Relaxed structures: Ti4CoSn

In Ti4CoSn, one Sn atom in 4 was replaced by Al, Cd or In. All runs used one cell of 24 atoms, in which the atoms and the lattice relaxed.

Ti4CoSn (P4/mcc), relaxed in r2SCAN+SOC:
{"group": "P4/mcc", "cell": {"a": 6.208, "c": 5.315}, "sites": [["Co", "2a", 0, 0, 0.25], ["Sn", "2c", 0.5, 0.5, 0.25], ["Ti", "8m", 0.1338, 0.3154, 0]]}

Ti4CoSn (P4/mcc), relaxed in HSE06:
{"group": "P4/mcc", "cell": {"a": 6.183, "c": 5.302}, "sites": [["Co", "2a", 0, 0, 0.25], ["Sn", "2c", 0.5, 0.5, 0.25], ["Ti", "8m", 0.1334, 0.3142, 0]]}

Al substituting for Sn in Ti4CoSn (P4/mcc), 1 in 4, relaxed in r2SCAN:
{"group": "I422", "cell": {"a": 8.765, "c": 10.481}, "sites": [["Al", "2a", 0, 0, 0], ["Co", "4c", 0, 0.5, 0], ["Co", "4d", 0, 0.5, 0.25], ["Sn", "2b", 0, 0, 0.5], ["Sn", "4e", 0, 0, 0.2427], ["Ti", "16k", 0.091, 0.2726, 0.8789], ["Ti", "16k", 0.091, 0.2753, 0.3751]]}

Al substituting for Sn in Ti4CoSn (P4/mcc), 1 in 4, relaxed in PBEsol:
{"group": "I422", "cell": {"a": 8.686, "c": 10.411}, "sites": [["Al", "2a", 0, 0, 0], ["Co", "4c", 0, 0.5, 0], ["Co", "4d", 0, 0.5, 0.25], ["Sn", "2b", 0, 0, 0.5], ["Sn", "4e", 0, 0, 0.2427], ["Ti", "16k", 0.0919, 0.2727, 0.8788], ["Ti", "16k", 0.0922, 0.2746, 0.3751]]}

Al substituting for Sn in Ti4CoSn (P4/mcc), 1 in 4, relaxed in r2SCAN+SOC:
{"group": "I422", "cell": {"a": 8.762, "c": 10.491}, "sites": [["Al", "2a", 0, 0, 0], ["Co", "4c", 0, 0.5, 0], ["Co", "4d", 0, 0.5, 0.25], ["Sn", "2b", 0, 0, 0.5], ["Sn", "4e", 0, 0, 0.2427], ["Ti", "16k", 0.0906, 0.2727, 0.8788], ["Ti", "16k", 0.0907, 0.2752, 0.3751]]}

Al substituting for Sn in Ti4CoSn (P4/mcc), 1 in 4, relaxed in HSE06:
{"group": "I422", "cell": {"a": 8.725, "c": 10.475}, "sites": [["Al", "2a", 0, 0, 0], ["Co", "4c", 0, 0.5, 0], ["Co", "4d", 0, 0.5, 0.25], ["Sn", "2b", 0, 0, 0.5], ["Sn", "4e", 0, 0, 0.2432], ["Ti", "16k", 0.0897, 0.2732, 0.8797], ["Ti", "16k", 0.0904, 0.2763, 0.3764]]}

Cd substituting for Sn in Ti4CoSn (P4/mcc), 1 in 4, relaxed in r2SCAN:
{"group": "I422", "cell": {"a": 8.79, "c": 10.585}, "sites": [["Cd", "2a", 0, 0, 0], ["Co", "4c", 0, 0.5, 0], ["Co", "4d", 0, 0.5, 0.25], ["Sn", "2b", 0, 0, 0.5], ["Sn", "4e", 0, 0, 0.245], ["Ti", "16k", 0.0897, 0.2796, 0.8729], ["Ti", "16k", 0.093, 0.2727, 0.3762]]}

Cd substituting for Sn in Ti4CoSn (P4/mcc), 1 in 4, relaxed in PBEsol:
{"group": "I422", "cell": {"a": 8.708, "c": 10.511}, "sites": [["Cd", "2a", 0, 0, 0], ["Co", "4c", 0, 0.5, 0], ["Co", "4d", 0, 0.5, 0.25], ["Sn", "2b", 0, 0, 0.5], ["Sn", "4e", 0, 0, 0.2452], ["Ti", "16k", 0.091, 0.2785, 0.8734], ["Ti", "16k", 0.0939, 0.2726, 0.3761]]}

Cd substituting for Sn in Ti4CoSn (P4/mcc), 1 in 4, relaxed in r2SCAN+SOC:
{"group": "I422", "cell": {"a": 8.791, "c": 10.583}, "sites": [["Cd", "2a", 0, 0, 0], ["Co", "4c", 0, 0.5, 0], ["Co", "4d", 0, 0.5, 0.25], ["Sn", "2b", 0, 0, 0.5], ["Sn", "4e", 0, 0, 0.245], ["Ti", "16k", 0.0895, 0.2798, 0.8727], ["Ti", "16k", 0.0927, 0.2727, 0.3761]]}

Cd substituting for Sn in Ti4CoSn (P4/mcc), 1 in 4, relaxed in HSE06:
{"group": "I422", "cell": {"a": 8.753, "c": 10.602}, "sites": [["Cd", "2a", 0, 0, 0], ["Co", "4c", 0, 0.5, 0], ["Co", "4d", 0, 0.5, 0.25], ["Sn", "2b", 0, 0, 0.5], ["Sn", "4e", 0, 0, 0.2449], ["Ti", "16k", 0.0877, 0.2817, 0.8718], ["Ti", "16k", 0.0915, 0.273, 0.3759]]}

In substituting for Sn in Ti4CoSn (P4/mcc), 1 in 4, relaxed in r2SCAN:
{"group": "I422", "cell": {"a": 8.791, "c": 10.607}, "sites": [["Co", "4c", 0, 0.5, 0], ["Co", "4d", 0, 0.5, 0.25], ["In", "2a", 0, 0, 0], ["Sn", "2b", 0, 0, 0.5], ["Sn", "4e", 0, 0, 0.2478], ["Ti", "16k", 0.0904, 0.2778, 0.8738], ["Ti", "16k", 0.092, 0.274, 0.3759]]}

In substituting for Sn in Ti4CoSn (P4/mcc), 1 in 4, relaxed in PBEsol:
{"group": "I422", "cell": {"a": 8.708, "c": 10.538}, "sites": [["Co", "4c", 0, 0.5, 0], ["Co", "4d", 0, 0.5, 0.25], ["In", "2a", 0, 0, 0], ["Sn", "2b", 0, 0, 0.5], ["Sn", "4e", 0, 0, 0.2478], ["Ti", "16k", 0.0916, 0.2771, 0.874], ["Ti", "16k", 0.0931, 0.2738, 0.3758]]}

In substituting for Sn in Ti4CoSn (P4/mcc), 1 in 4, relaxed in r2SCAN+SOC:
{"group": "I422", "cell": {"a": 8.788, "c": 10.618}, "sites": [["Co", "4c", 0, 0.5, 0], ["Co", "4d", 0, 0.5, 0.25], ["In", "2a", 0, 0, 0], ["Sn", "2b", 0, 0, 0.5], ["Sn", "4e", 0, 0, 0.2477], ["Ti", "16k", 0.0899, 0.2778, 0.8737], ["Ti", "16k", 0.0916, 0.274, 0.3758]]}

In substituting for Sn in Ti4CoSn (P4/mcc), 1 in 4, relaxed in HSE06:
{"group": "I422", "cell": {"a": 8.757, "c": 10.596}, "sites": [["Co", "4c", 0, 0.5, 0], ["Co", "4d", 0, 0.5, 0.25], ["In", "2a", 0, 0, 0], ["Sn", "2b", 0, 0, 0.5], ["Sn", "4e", 0, 0, 0.2477], ["Ti", "16k", 0.0891, 0.2795, 0.873], ["Ti", "16k", 0.091, 0.2743, 0.3761]]}
